Relaxed point defects in Te5Sr6As2Mg2 (R-3m)

Each is one defect in a periodic cell, named by the atoms that it adds and removes. Nearby atoms may have rearranged, and its site needn't be the most stable one. Unless it was free, the lattice is the bulk crystal's, which may come from another functional.

As in place of one Sr atom (As15Mg14Sr41Te35, charge +1), relaxed in r2SCAN+rVV10:
105
Lattice="-9.1901 -7.9588 0 2.2975 -11.9383 0 -4.595 -2.6529 26.8802" pbc="T T T"
Te -4.581 -15.909 0.048
Te -6.891 -11.953 0.05
Te -2.309 -11.933 0.047
Te -9.187 -7.96 0.025
Te -4.606 -7.968 0.031
Te 0.013 -7.964 0.026
Te -2.294 -3.968 0.026
Sr -6.888 -14.63 1.992
Sr -2.263 -14.573 1.991
Sr -4.623 -10.6 1.992
Sr -0.002 -10.615 1.978
Sr -6.888 -6.628 1.981
Sr -2.295 -6.634 1.969
Sr 0.001 -2.655 1.982
Te -4.593 -13.271 3.941
Te -2.322 -9.296 3.943
Te -4.578 -5.279 3.943
Te 0.023 -5.333 3.943
Te -6.895 -17.471 4.118
Te 0.19 -13.16 4.111
Te -7.079 -9.171 4.119
Sr -4.602 -15.919 5.911
Sr -2.293 -11.952 5.91
Sr -6.88 -11.934 5.911
As -9.175 -7.955 5.907
Sr -0.008 -7.968 5.906
Sr -4.589 -7.949 5.902
Sr -2.284 -3.982 5.899
Te 0.187 -10.73 7.692
Te -9.184 -10.385 7.688
Te -7.092 -6.752 7.687
Te -6.91 -14.571 7.863
Te -2.306 -14.623 7.864
Te -4.56 -10.602 7.865
Te -2.297 -6.628 7.87
Sr -6.895 -17.244 9.825
Sr -4.592 -13.266 9.826
Sr 0.001 -13.269 9.824
Sr -9.189 -13.233 9.818
Sr -6.887 -9.288 9.828
Sr -2.261 -9.299 9.818
Sr -4.625 -5.33 9.814
As -9.187 -15.915 11.67
As -4.593 -15.93 11.677
As -6.899 -11.934 11.679
As -2.286 -11.933 11.678
As -9.189 -7.96 11.689
As -4.59 -7.961 11.67
As -2.3 -3.983 11.669
Mg -9.184 -18.571 12.493
Mg -6.895 -14.592 12.477
Mg -2.296 -14.593 12.478
Mg -9.194 -10.606 12.494
Mg -4.594 -10.609 12.477
Mg -6.897 -6.64 12.493
Mg -2.297 -6.634 12.473
Mg -9.186 -15.919 14.366
Mg -4.591 -15.924 14.368
Mg -6.891 -11.938 14.369
Mg -2.29 -11.939 14.368
Mg -9.186 -7.961 14.377
Mg -4.59 -7.961 14.366
Mg -2.294 -3.983 14.365
As -6.891 -14.592 15.141
As -2.297 -14.593 15.141
As -4.593 -10.613 15.141
As -2.297 -6.634 15.139
As -9.188 -18.569 15.152
As -9.192 -10.614 15.153
As -6.889 -6.635 15.152
Sr -6.892 -17.243 17.047
Sr -9.192 -13.267 17.045
Sr -4.594 -13.265 17.042
Sr -11.489 -9.287 17.048
Sr -6.889 -9.287 17.046
Sr -2.297 -9.285 17.046
Sr -4.593 -5.307 17.046
Te -9.189 -15.918 19.006
Te -4.594 -15.915 19.006
Te -11.487 -11.94 19.008
Te -6.892 -11.939 19.007
Te -2.299 -11.94 19.007
Te -9.187 -7.96 19.007
Te -4.594 -7.96 19.008
Sr -9.19 -18.572 20.975
Sr -11.487 -14.593 20.975
Sr -6.892 -14.593 20.976
Sr -2.296 -14.591 20.978
Sr -9.188 -10.614 20.977
Sr -4.595 -10.61 20.977
Sr -6.893 -6.632 20.977
Te -11.485 -17.243 22.961
Te -6.895 -17.247 22.96
Te -9.189 -13.268 22.957
Te -4.595 -13.259 22.957
Te -11.48 -9.286 22.956
Te -6.894 -9.286 22.963
Te -4.596 -5.309 22.953
Sr -11.475 -19.9 24.914
Sr -9.188 -15.919 24.919
Sr -4.597 -15.91 24.912
Sr -11.492 -11.945 24.913
Sr -6.893 -11.94 24.916
Sr -9.19 -7.96 24.918
Sr -4.594 -7.958 24.914

As in place of one Sr atom (As15Mg14Sr41Te35, charge -3), relaxed in r2SCAN+rVV10:
105
Lattice="-9.1901 -7.9588 0 2.2975 -11.9383 0 -4.595 -2.6529 26.8802" pbc="T T T"
Sr -6.864 -14.603 1.99
Sr -2.283 -14.613 1.99
Sr -4.568 -10.633 1.988
Sr 0.032 -10.624 1.982
Sr -6.869 -6.655 1.996
Sr -2.27 -6.64 1.984
Sr 0.027 -2.67 1.979
Te -6.863 -17.249 3.899
Te -4.569 -13.284 3.906
Te 0.021 -13.29 3.864
Te -6.862 -9.323 3.884
Te -2.267 -9.29 3.881
Te -4.565 -5.335 3.885
Te 0.033 -5.322 3.9
Sr -6.853 -11.954 5.933
Sr -2.249 -11.91 5.922
Sr -9.205 -7.99 5.898
Sr -4.513 -15.956 6.007
Sr -4.568 -7.986 5.97
Sr 0.027 -7.98 5.953
Sr -2.288 -4.022 5.951
Te -2.194 -14.513 7.694
Te -6.914 -6.747 7.69
Te -6.875 -14.588 7.844
Te -9.143 -10.63 7.83
Te -2.28 -6.662 7.817
Te -4.576 -10.695 7.877
Te 0.056 -10.611 7.893
Sr -9.249 -13.263 9.785
Sr -0.005 -13.349 9.815
Sr -2.322 -9.278 9.824
Sr -6.824 -9.218 9.829
Sr -6.673 -17.207 9.86
Sr -4.516 -13.53 9.921
As -3.536 -16.453 10.577
As -9.327 -15.902 11.7
As -2.251 -12.033 11.699
As -6.892 -11.861 11.719
As -9.131 -7.91 11.686
As -4.565 -8.132 11.751
As -2.082 -3.946 11.752
As -5.221 -15.729 12.186
Mg -2.24 -14.878 12.323
Mg -2.442 -6.581 12.345
Mg -6.662 -6.466 12.32
Mg -9.165 -18.578 12.421
Mg -7.287 -14.363 12.535
Mg -4.535 -10.691 12.472
Mg -9.115 -10.546 12.479
Mg -9.279 -15.934 14.342
Mg -2.26 -12.043 14.312
Mg -4.579 -8.027 14.334
Mg -9.095 -7.884 14.308
Mg -2.195 -3.974 14.335
Mg -6.866 -11.888 14.385
Mg -4.636 -15.882 14.581
As -9.179 -18.585 15.149
As -2.257 -14.646 15.142
As -4.554 -10.667 15.214
As -9.139 -10.555 15.218
As -6.831 -6.63 15.173
As -2.314 -6.635 15.163
As -6.997 -14.545 15.259
Sr -6.922 -17.249 16.991
Sr -4.594 -13.256 17.013
Sr -9.216 -13.246 17.016
Sr -11.462 -9.291 16.974
Sr -6.862 -9.266 17.007
Sr -2.29 -9.3 16.983
Sr -4.552 -5.332 16.982
Te -9.195 -15.923 19.029
Te -4.588 -15.928 19
Te -11.483 -11.928 19.04
Te -6.882 -11.936 19.037
Te -2.28 -11.949 19.014
Te -9.178 -7.954 19.021
Te -4.568 -7.968 19.038
Sr -9.18 -18.579 20.948
Sr -6.882 -14.6 20.941
Sr -2.295 -14.597 20.945
Sr -6.877 -6.637 20.941
Sr -11.474 -14.591 20.957
Sr -9.18 -10.61 20.951
Sr -4.577 -10.619 20.95
Te -11.471 -17.25 22.938
Te -6.875 -17.255 22.932
Te -9.17 -13.271 22.939
Te -4.584 -13.274 22.934
Te -11.477 -9.292 22.937
Te -6.879 -9.291 22.933
Te -4.583 -5.31 22.937
Sr -11.471 -19.907 24.902
Sr -9.17 -15.93 24.904
Sr -4.578 -15.926 24.904
Sr -11.466 -11.947 24.904
Sr -6.875 -11.945 24.904
Sr -9.173 -7.97 24.903
Sr -4.578 -7.968 24.901
Te -11.465 -14.605 26.848
Te -13.761 -10.622 26.847
Te -9.173 -18.585 26.856
Te -6.873 -14.603 26.853
Te -9.167 -10.623 26.854
Te -4.575 -10.621 26.852
Te -6.871 -6.646 26.85

As in place of one Sr atom (As15Mg14Sr41Te35, charge -2, atomic moments summing to 0.5 μB), relaxed in r2SCAN+rVV10:
105
Lattice="-9.1901 -7.9588 0 2.2975 -11.9383 0 -4.595 -2.6529 26.8802" pbc="T T T"
Sr -6.876 -14.606 1.988
Sr -2.295 -14.614 1.978
Sr -4.575 -10.638 1.983
Sr 0.017 -10.633 1.981
Sr -6.879 -6.656 1.987
Sr -2.28 -6.651 1.986
Sr 0.013 -2.675 1.979
Te -6.881 -17.256 3.912
Te -4.581 -13.288 3.926
Te -0.002 -13.302 3.897
Te -6.872 -9.324 3.894
Te -2.279 -9.307 3.913
Te -4.579 -5.329 3.9
Te 0.018 -5.326 3.919
Sr -6.876 -11.95 5.916
Sr -2.269 -11.94 5.93
Sr -9.22 -7.998 5.883
Sr -4.576 -7.97 5.947
Sr 0.01 -7.977 5.948
Sr -4.548 -15.968 5.977
Sr -2.307 -4.028 5.956
Te -6.94 -6.763 7.687
Te -2.255 -14.558 7.784
Te -9.166 -10.628 7.836
Te -2.292 -6.656 7.827
Te -6.873 -14.583 7.858
Te -4.587 -10.663 7.864
Te 0.032 -10.617 7.89
Sr -6.697 -17.224 9.81
Sr -9.254 -13.261 9.782
Sr 0.005 -13.332 9.822
Sr -2.322 -9.252 9.809
Sr -6.845 -9.23 9.803
Sr -4.556 -13.351 9.858
As -5.696 -4.468 10.405
As -9.297 -15.911 11.692
As -2.265 -11.996 11.691
As -6.867 -11.898 11.714
As -4.597 -8.04 11.739
As -9.132 -7.914 11.695
As -2.08 -3.931 11.756
As -5.033 -15.764 12.069
Mg -2.222 -14.817 12.333
Mg -9.174 -18.57 12.429
Mg -6.786 -6.587 12.423
Mg -2.414 -6.558 12.367
Mg -7.212 -14.447 12.518
Mg -9.1 -10.571 12.494
Mg -4.552 -10.64 12.484
Mg -9.27 -15.938 14.343
Mg -2.263 -12.02 14.318
Mg -4.567 -7.996 14.347
Mg -9.134 -7.915 14.339
Mg -2.189 -3.964 14.346
Mg -6.848 -11.908 14.383
Mg -4.59 -15.868 14.559
As -9.181 -18.584 15.146
As -2.244 -14.631 15.135
As -6.95 -14.57 15.209
As -9.124 -10.566 15.215
As -4.551 -10.648 15.198
As -6.853 -6.618 15.174
As -2.3 -6.63 15.156
Sr -6.913 -17.249 17.011
Sr -9.192 -13.258 17.023
Sr -4.576 -13.251 17.031
Sr -11.458 -9.292 17.002
Sr -6.857 -9.272 17.027
Sr -2.283 -9.296 17.005
Sr -4.543 -5.321 17.004
Te -9.183 -15.925 19.014
Te -4.582 -15.926 18.989
Te -11.471 -11.935 19.026
Te -6.877 -11.941 19.018
Te -2.274 -11.946 19.008
Te -9.17 -7.959 19.011
Te -4.564 -7.964 19.022
Sr -6.877 -14.601 20.948
Sr -6.872 -6.638 20.95
Sr -9.173 -18.579 20.956
Sr -11.468 -14.595 20.962
Sr -2.286 -14.602 20.952
Sr -9.172 -10.616 20.957
Sr -4.576 -10.619 20.955
Te -11.471 -17.253 22.937
Te -6.874 -17.256 22.932
Te -9.17 -13.276 22.937
Te -4.581 -13.275 22.933
Te -11.474 -9.296 22.936
Te -6.876 -9.296 22.934
Te -4.579 -5.316 22.939
Sr -11.475 -19.911 24.908
Sr -9.173 -15.933 24.909
Sr -4.581 -15.931 24.909
Sr -11.467 -11.951 24.91
Sr -6.877 -11.95 24.91
Sr -9.175 -7.974 24.91
Sr -4.581 -7.973 24.909
Te -9.183 -18.588 26.865
Te -11.472 -14.61 26.861
Te -6.879 -14.606 26.86
Te -13.767 -10.63 26.861
Te -9.171 -10.629 26.867
Te -4.581 -10.626 26.866
Te -6.878 -6.651 26.863

As in place of one Mg atom (As15Mg13Sr42Te35, charge +1), relaxed in r2SCAN+rVV10:
105
Lattice="-9.1901 -7.9588 0 2.2975 -11.9383 0 -4.595 -2.6529 26.8802" pbc="T T T"
Te -4.594 -15.918 0
Te -6.892 -11.939 0.001
Te -2.3 -11.937 -0.002
Te -4.593 -7.963 -0.001
Te -2.297 -3.979 -0.001
Te 0 -0.003 -0.002
Sr -6.891 -14.593 1.968
Sr -2.297 -14.591 1.967
Sr -4.594 -10.613 1.969
Sr 0 -10.614 1.964
Sr -6.891 -6.635 1.964
Sr -2.297 -6.633 1.965
Sr -0.002 -2.651 1.966
Te -6.893 -17.249 3.936
Te -4.594 -13.265 3.942
Te 0.003 -13.264 3.94
Te -6.892 -9.285 3.938
Te -2.296 -9.285 3.94
Te -4.592 -5.307 3.941
Te 0.001 -5.305 3.937
Sr -4.599 -15.926 5.888
Sr -6.896 -11.933 5.889
Sr -2.29 -11.939 5.888
Sr -9.189 -7.961 5.893
Sr -4.6 -7.958 5.89
Sr 0.003 -7.964 5.889
Sr -2.292 -3.977 5.89
Te -6.892 -14.586 7.863
Te -2.303 -14.595 7.862
Te -9.19 -10.594 7.9
Te -4.588 -10.615 7.86
Te 0.017 -10.622 7.899
Te -6.907 -6.644 7.901
Te -2.297 -6.634 7.861
Sr -6.891 -17.2 9.821
Sr -9.19 -13.273 9.794
Sr -4.596 -13.264 9.8
Sr -0.039 -13.287 9.818
Sr -6.851 -9.311 9.819
Sr -2.3 -9.281 9.798
Sr -4.585 -5.304 9.795
As -9.19 -15.912 11.703
As -4.594 -15.911 11.703
As -6.887 -11.946 11.701
As -2.307 -11.942 11.7
As -4.582 -7.957 11.701
As -2.303 -3.982 11.695
As -9.182 -7.962 11.829
Mg -9.263 -18.534 12.484
Mg -6.899 -14.588 12.484
Mg -2.304 -14.592 12.481
Mg -9.192 -10.693 12.473
Mg -4.596 -10.61 12.483
Mg -6.82 -6.593 12.477
Mg -2.293 -6.626 12.478
Mg -9.188 -15.872 14.366
Mg -4.6 -15.867 14.365
Mg -6.852 -11.953 14.364
Mg -2.339 -11.966 14.364
As -9.166 -7.964 14.424
Mg -4.55 -7.987 14.363
Mg -2.338 -3.99 14.355
As -9.232 -18.557 15.143
As -9.197 -10.65 15.135
As -6.858 -6.63 15.142
As -6.891 -14.588 15.165
As -2.306 -14.593 15.161
As -4.597 -10.611 15.161
As -2.282 -6.608 15.161
Sr -6.891 -17.251 17.046
Sr -11.489 -9.278 17.046
Sr -9.182 -13.296 17.086
Sr -4.596 -13.266 17.072
Sr -6.894 -9.287 17.056
Sr -2.328 -9.272 17.087
Sr -4.563 -5.287 17.08
Te -9.185 -15.933 19.001
Te -4.596 -15.927 18.996
Te -11.474 -11.927 19.002
Te -6.892 -11.934 19.003
Te -2.293 -11.939 19
Te -9.19 -7.959 18.984
Te -4.608 -7.952 19.002
Sr -9.188 -18.576 20.987
Sr -11.486 -14.591 20.989
Sr -6.892 -14.594 20.984
Sr -2.296 -14.593 20.985
Sr -9.186 -10.609 20.989
Sr -4.594 -10.609 20.987
Sr -6.896 -6.632 20.987
Te -11.486 -17.247 22.941
Te -6.894 -17.247 22.937
Te -9.188 -13.265 22.94
Te -4.597 -13.265 22.934
Te -11.486 -9.287 22.939
Te -6.894 -9.283 22.939
Te -4.596 -5.305 22.941
Sr -11.486 -19.901 24.913
Sr -9.189 -15.919 24.913
Sr -4.597 -15.917 24.913
Sr -11.486 -11.939 24.913
Sr -6.892 -11.937 24.912
Sr -9.189 -7.96 24.915
Sr -4.596 -7.959 24.912
Te -4.595 -10.611 26.878

Sr in place of one Te atom (As14Mg14Sr43Te34, charge +2), relaxed in r2SCAN+rVV10:
105
Lattice="-9.1901 -7.9588 0 2.2975 -11.9383 0 -4.595 -2.6529 26.8802" pbc="T T T"
Te -6.871 -11.975 -0.002
Sr -2.287 -14.294 1.4
Sr -6.894 -14.646 1.927
Sr -4.602 -10.631 1.919
Sr 0.005 -10.63 1.933
Sr -6.916 -6.718 1.876
Sr -2.268 -6.702 1.885
Sr 0.017 -2.712 1.922
Te -6.871 -17.313 3.936
Te -4.476 -13.495 3.919
Te -0.115 -13.511 3.913
Te -6.882 -9.333 3.923
Te -2.322 -9.338 3.909
Te 0.005 -5.347 3.942
Sr -4.607 -4.089 4.287
Sr -6.818 -11.968 5.903
Sr -2.283 -11.948 5.92
Sr -9.196 -8.021 5.902
Sr -4.602 -8.028 5.937
Sr -0.066 -8.018 5.906
Sr -5.063 -15.941 6.259
Sr -1.835 -4.011 6.252
Te -2.302 -14.756 7.652
Te -4.565 -10.657 7.87
Te 0.01 -10.66 7.852
Te -6.907 -6.694 7.886
Te -2.314 -6.685 7.9
Te -7.095 -14.516 7.999
Te -9.004 -10.544 8.007
Sr -6.925 -17.283 9.919
Sr -4.595 -13.285 9.882
Sr -0.007 -13.28 9.876
Sr -2.281 -9.321 9.891
Sr -4.608 -5.34 9.884
Sr -9.251 -13.246 9.998
Sr -6.807 -9.281 9.959
As -9.201 -15.933 11.731
As -4.6 -15.929 11.702
As -2.298 -11.966 11.705
As -6.885 -11.95 11.731
As -9.193 -7.971 11.721
As -4.577 -7.967 11.734
As -2.325 -3.976 11.722
Mg -9.198 -18.587 12.537
Mg -6.896 -14.6 12.528
Mg -2.312 -14.604 12.532
Mg -9.193 -10.601 12.534
Mg -4.588 -10.631 12.538
Mg -6.895 -6.636 12.532
Mg -2.314 -6.648 12.542
Mg -9.191 -15.926 14.41
Mg -4.597 -15.923 14.403
Mg -2.293 -11.953 14.406
Mg -6.89 -11.947 14.408
Mg -9.19 -7.962 14.408
Mg -4.592 -7.966 14.416
Mg -2.299 -3.982 14.41
As -9.195 -18.579 15.178
As -6.894 -14.599 15.175
As -2.304 -14.596 15.175
As -9.192 -10.617 15.176
As -4.59 -10.618 15.178
As -6.894 -6.635 15.174
As -2.299 -6.632 15.182
Sr -6.891 -17.243 17.044
Sr -9.19 -13.268 17.047
Sr -4.596 -13.262 17.043
Sr -11.486 -9.288 17.047
Sr -6.894 -9.286 17.045
Sr -2.296 -9.288 17.048
Sr -4.598 -5.302 17.045
Te -9.184 -15.923 18.997
Te -4.595 -15.903 18.994
Te -11.487 -11.938 18.994
Te -6.891 -11.936 18.994
Te -2.295 -11.94 18.992
Te -9.187 -7.952 18.993
Te -4.594 -7.951 18.99
Sr -9.187 -18.579 20.941
Sr -11.481 -14.593 20.932
Sr -6.895 -14.585 20.938
Sr -2.288 -14.59 20.936
Sr -9.19 -10.603 20.929
Sr -4.591 -10.602 20.919
Sr -6.889 -6.603 20.921
Te -11.49 -17.256 22.914
Te -6.895 -17.244 22.923
Te -9.19 -13.249 22.907
Te -4.587 -13.247 22.896
Te -11.484 -9.297 22.927
Te -6.88 -9.227 22.881
Te -4.578 -5.309 22.919
Sr -11.489 -19.922 24.845
Sr -9.213 -15.902 24.804
Sr -4.572 -15.903 24.791
Sr -6.884 -11.828 24.755
Sr -9.189 -7.972 24.835
Sr -4.567 -7.966 24.848
Sr -11.482 -11.955 24.866
Te -6.887 -14.375 26.69
Te -6.876 -6.659 26.839
Te -9.193 -18.6 26.853
Te -9.183 -10.623 26.854
Te -4.576 -10.633 26.854
Te -4.62 -2.694 26.871

Sr in place of one Te atom (As14Mg14Sr43Te34, charge +4), loosely relaxed in r2SCAN+rVV10:
105
Lattice="-9.1901 -7.9588 0 2.2975 -11.9383 0 -4.595 -2.6529 26.8802" pbc="T T T"
Te -4.585 -15.972 0.011
Te -4.611 -7.928 0.01
Te -2.327 -4.037 0.014
Sr -2.309 -14.24 1.358
Sr -7.083 -6.79 1.732
Sr -2.133 -6.783 1.725
Sr -6.903 -14.649 1.886
Sr -4.614 -10.609 1.88
Sr -0.02 -10.62 1.894
Sr 0.012 -2.726 1.889
Te -6.83 -17.312 3.914
Te -4.482 -13.515 3.909
Te -0.094 -13.514 3.907
Te -6.864 -9.282 3.92
Te -2.36 -9.27 3.899
Te -0.074 -5.354 3.926
Sr -4.56 -3.818 4.484
Sr -6.828 -11.964 5.919
Sr -2.257 -11.9 5.939
Sr -9.171 -7.997 5.931
Sr -0.075 -8.026 5.916
Sr -4.606 -8.223 6.089
Sr -5.152 -15.909 6.295
Sr -1.72 -3.977 6.334
Te -2.286 -14.803 7.575
Te 0.027 -10.661 7.844
Te -6.85 -6.664 7.834
Te -2.357 -6.671 7.832
Te -4.55 -10.759 7.923
Te -7.146 -14.489 8.014
Te -8.932 -10.494 8.046
Sr 0.028 -13.261 9.924
Sr -2.258 -9.318 9.925
Sr -4.587 -5.339 9.932
Sr -6.917 -17.275 9.952
Sr -4.608 -13.315 9.954
Sr -6.773 -9.265 10.027
Sr -9.248 -13.237 10.053
As -9.192 -15.931 11.729
As -4.589 -15.937 11.699
As -6.871 -11.951 11.74
As -2.285 -11.97 11.697
As -9.174 -7.963 11.723
As -4.55 -7.96 11.738
As -2.316 -3.966 11.719
Mg -9.186 -18.582 12.562
Mg -6.892 -14.607 12.558
Mg -2.298 -14.603 12.552
Mg -9.175 -10.595 12.562
Mg -4.566 -10.632 12.565
Mg -6.878 -6.63 12.563
Mg -2.299 -6.646 12.569
Mg -9.186 -15.928 14.433
Mg -4.589 -15.922 14.427
Mg -2.283 -11.956 14.427
Mg -6.881 -11.946 14.434
Mg -9.179 -7.959 14.433
Mg -4.581 -7.966 14.442
Mg -2.293 -3.98 14.433
As -9.188 -18.581 15.183
As -6.888 -14.602 15.182
As -2.299 -14.598 15.178
As -9.188 -10.615 15.183
As -4.58 -10.619 15.185
As -6.884 -6.634 15.184
As -2.29 -6.631 15.189
Sr -6.895 -17.243 17.059
Sr -9.19 -13.272 17.062
Sr -4.595 -13.263 17.058
Sr -11.489 -9.291 17.062
Sr -6.892 -9.29 17.058
Sr -2.295 -9.29 17.065
Sr -4.593 -5.302 17.06
Te -9.191 -15.929 18.998
Te -4.601 -15.91 18.99
Te -11.49 -11.941 18.995
Te -6.898 -11.94 18.988
Te -2.298 -11.944 18.991
Te -9.192 -7.956 18.988
Te -4.602 -7.951 18.988
Sr -9.201 -18.584 20.908
Sr -11.492 -14.598 20.904
Sr -6.91 -14.591 20.905
Sr -2.299 -14.595 20.904
Sr -9.191 -10.609 20.895
Sr -4.6 -10.605 20.89
Sr -6.903 -6.603 20.891
Te -11.497 -17.26 22.912
Te -6.931 -17.259 22.913
Te -9.207 -13.25 22.901
Te -4.606 -13.254 22.882
Te -11.48 -9.316 22.911
Te -6.893 -9.216 22.87
Te -4.595 -5.313 22.914
Sr -4.629 -15.923 24.719
Sr -6.904 -11.822 24.689
Sr -11.477 -19.946 24.76
Sr -9.23 -15.903 24.76
Sr -11.495 -11.966 24.814
Sr -9.203 -7.973 24.785
Sr -4.584 -7.961 24.796
Te -6.913 -14.345 26.674
Te -2.415 -14.685 26.809
Te -4.516 -10.67 26.779
Te -11.478 -14.635 26.875

Sr in place of one Te atom (As14Mg14Sr43Te34, charge +3, atomic moments summing to 0.2 μB), relaxed in r2SCAN+rVV10:
105
Lattice="-9.1901 -7.9588 0 2.2975 -11.9383 0 -4.595 -2.6529 26.8802" pbc="T T T"
Sr -2.296 -14.294 1.379
Sr -6.953 -6.731 1.843
Sr -2.235 -6.721 1.838
Sr -6.906 -14.652 1.897
Sr -4.61 -10.62 1.889
Sr -0.004 -10.627 1.902
Sr 0.027 -2.717 1.896
Te -6.871 -17.318 3.927
Te -4.483 -13.516 3.918
Te -0.1 -13.522 3.915
Te -6.877 -9.322 3.924
Te -2.337 -9.321 3.901
Te -0.02 -5.351 3.939
Sr -4.58 -3.882 4.46
Sr -6.817 -11.963 5.91
Sr -2.275 -11.918 5.927
Sr -9.183 -8.017 5.911
Sr -0.078 -8.028 5.904
Sr -4.608 -8.098 5.971
Sr -5.143 -15.94 6.27
Sr -1.746 -4 6.292
Te -2.301 -14.794 7.59
Te 0.018 -10.664 7.841
Te -4.558 -10.688 7.878
Te -6.883 -6.679 7.853
Te -2.339 -6.677 7.857
Te -7.125 -14.506 8.001
Te -8.972 -10.52 8.027
Sr -6.925 -17.283 9.938
Sr -4.61 -13.291 9.915
Sr 0.01 -13.27 9.906
Sr -2.274 -9.321 9.905
Sr -4.604 -5.343 9.905
Sr -9.254 -13.245 10.029
Sr -6.789 -9.27 9.99
As -9.201 -15.934 11.726
As -4.598 -15.932 11.694
As -6.882 -11.95 11.73
As -2.296 -11.969 11.696
As -9.186 -7.969 11.718
As -4.567 -7.964 11.733
As -2.327 -3.973 11.716
Mg -9.195 -18.587 12.546
Mg -6.897 -14.603 12.541
Mg -2.311 -14.604 12.54
Mg -9.188 -10.599 12.545
Mg -4.581 -10.633 12.55
Mg -6.89 -6.633 12.546
Mg -2.312 -6.649 12.555
Mg -9.191 -15.928 14.419
Mg -4.595 -15.923 14.413
Mg -2.291 -11.955 14.415
Mg -6.887 -11.948 14.418
Mg -9.188 -7.962 14.417
Mg -4.589 -7.967 14.428
Mg -2.299 -3.981 14.419
As -9.195 -18.581 15.177
As -6.893 -14.601 15.176
As -2.303 -14.597 15.174
As -9.192 -10.617 15.176
As -4.588 -10.619 15.179
As -6.892 -6.635 15.176
As -2.297 -6.631 15.185
Sr -6.893 -17.245 17.053
Sr -9.19 -13.268 17.054
Sr -4.595 -13.264 17.051
Sr -11.487 -9.289 17.054
Sr -6.894 -9.288 17.053
Sr -2.295 -9.289 17.056
Sr -4.597 -5.303 17.052
Te -9.187 -15.922 18.998
Te -4.595 -15.906 18.993
Te -11.487 -11.94 18.995
Te -6.892 -11.938 18.993
Te -2.295 -11.942 18.993
Te -9.188 -7.954 18.992
Te -4.595 -7.952 18.989
Sr -9.188 -18.581 20.927
Sr -11.484 -14.595 20.922
Sr -6.897 -14.587 20.925
Sr -2.291 -14.591 20.924
Sr -9.19 -10.603 20.915
Sr -4.593 -10.604 20.907
Sr -6.891 -6.604 20.909
Te -11.488 -17.262 22.907
Te -6.9 -17.246 22.92
Te -4.593 -13.25 22.892
Te -9.194 -13.249 22.903
Te -11.483 -9.302 22.921
Te -6.883 -9.227 22.874
Te -4.58 -5.311 22.916
Sr -6.891 -11.832 24.731
Sr -11.49 -19.928 24.815
Sr -9.218 -15.905 24.779
Sr -4.577 -15.908 24.768
Sr -11.485 -11.957 24.845
Sr -9.192 -7.975 24.807
Sr -4.57 -7.968 24.822
Te -6.895 -14.381 26.691
Te -4.575 -10.644 26.837
Te -9.187 -18.614 26.867
Te -11.464 -14.637 26.874
Te -9.188 -10.608 26.869
Te -6.889 -6.675 26.862
Te -4.634 -2.702 26.865

Sr in place of one Te atom (As14Mg14Sr43Te34, charge +1, atomic moments summing to 0.2 μB), loosely relaxed in r2SCAN+rVV10:
105
Lattice="-9.1901 -7.9588 0 2.2975 -11.9383 0 -4.595 -2.6529 26.8802" pbc="T T T"
Sr -2.298 -14.304 1.436
Sr -6.891 -14.643 1.948
Sr -4.601 -10.628 1.936
Sr -0.008 -10.639 1.949
Sr -6.908 -6.697 1.894
Sr -2.275 -6.693 1.904
Sr 0.014 -2.706 1.942
Te -6.889 -17.312 3.936
Te -4.477 -13.495 3.919
Te -0.105 -13.507 3.917
Te -6.884 -9.328 3.926
Te -2.327 -9.336 3.911
Te 0.012 -5.344 3.944
Sr -4.577 -4.153 4.285
Sr -6.815 -11.972 5.898
Sr -2.282 -11.958 5.911
Sr -9.201 -8.024 5.899
Sr -4.598 -8.038 5.946
Sr -0.071 -8.009 5.905
Sr -5.039 -15.93 6.238
Sr -1.85 -4.004 6.249
Te -2.299 -14.739 7.68
Te -4.56 -10.663 7.881
Te 0.009 -10.658 7.854
Te -6.908 -6.687 7.884
Te -2.317 -6.68 7.911
Te -7.087 -14.522 7.992
Te -9.001 -10.543 8.002
Sr -6.925 -17.28 9.897
Sr -4.595 -13.299 9.861
Sr -0.005 -13.286 9.854
Sr -6.807 -9.282 9.942
Sr -2.278 -9.324 9.875
Sr -4.607 -5.337 9.865
Sr -9.245 -13.248 9.975
As -9.199 -15.928 11.733
As -4.599 -15.928 11.706
As -2.298 -11.962 11.709
As -6.881 -11.946 11.735
As -9.193 -7.965 11.723
As -4.577 -7.962 11.737
As -2.321 -3.971 11.726
Mg -9.197 -18.588 12.528
Mg -6.895 -14.603 12.518
Mg -2.311 -14.606 12.522
Mg -9.19 -10.603 12.524
Mg -4.585 -10.633 12.532
Mg -6.895 -6.639 12.526
Mg -2.312 -6.649 12.534
Mg -9.19 -15.925 14.404
Mg -4.598 -15.921 14.397
Mg -6.889 -11.944 14.403
Mg -2.294 -11.95 14.4
Mg -9.189 -7.959 14.402
Mg -4.591 -7.964 14.411
Mg -2.299 -3.978 14.405
As -9.194 -18.582 15.178
As -6.894 -14.6 15.174
As -2.304 -14.598 15.175
As -9.192 -10.617 15.175
As -4.59 -10.619 15.18
As -6.893 -6.637 15.175
As -2.297 -6.634 15.182
Sr -6.892 -17.244 17.042
Sr -9.191 -13.268 17.044
Sr -4.596 -13.262 17.043
Sr -11.486 -9.289 17.046
Sr -6.895 -9.286 17.044
Sr -2.296 -9.288 17.048
Sr -4.597 -5.302 17.043
Te -9.184 -15.925 19
Te -4.595 -15.904 18.993
Te -11.488 -11.939 18.996
Te -6.895 -11.936 18.995
Te -2.292 -11.941 18.995
Te -9.188 -7.953 18.995
Te -4.596 -7.951 18.99
Sr -9.187 -18.58 20.942
Sr -11.483 -14.591 20.931
Sr -6.895 -14.586 20.936
Sr -2.289 -14.588 20.938
Sr -9.193 -10.602 20.929
Sr -4.591 -10.603 20.918
Sr -6.889 -6.6 20.919
Te -11.489 -17.252 22.913
Te -6.898 -17.245 22.918
Te -9.192 -13.25 22.904
Te -4.593 -13.248 22.894
Te -11.483 -9.299 22.923
Te -6.883 -9.226 22.878
Te -4.579 -5.306 22.919
Sr -9.212 -15.897 24.819
Sr -4.579 -15.902 24.808
Sr -6.889 -11.828 24.773
Sr -11.488 -19.924 24.851
Sr -11.482 -11.951 24.883
Sr -9.193 -7.971 24.854
Sr -4.57 -7.962 24.862
Te -6.892 -14.389 26.692
Te -9.203 -18.59 26.834
Te -9.183 -10.628 26.849
Te -4.576 -10.635 26.849
Te -6.871 -6.654 26.837
Te -11.471 -14.628 26.877
Te -4.624 -2.692 26.868
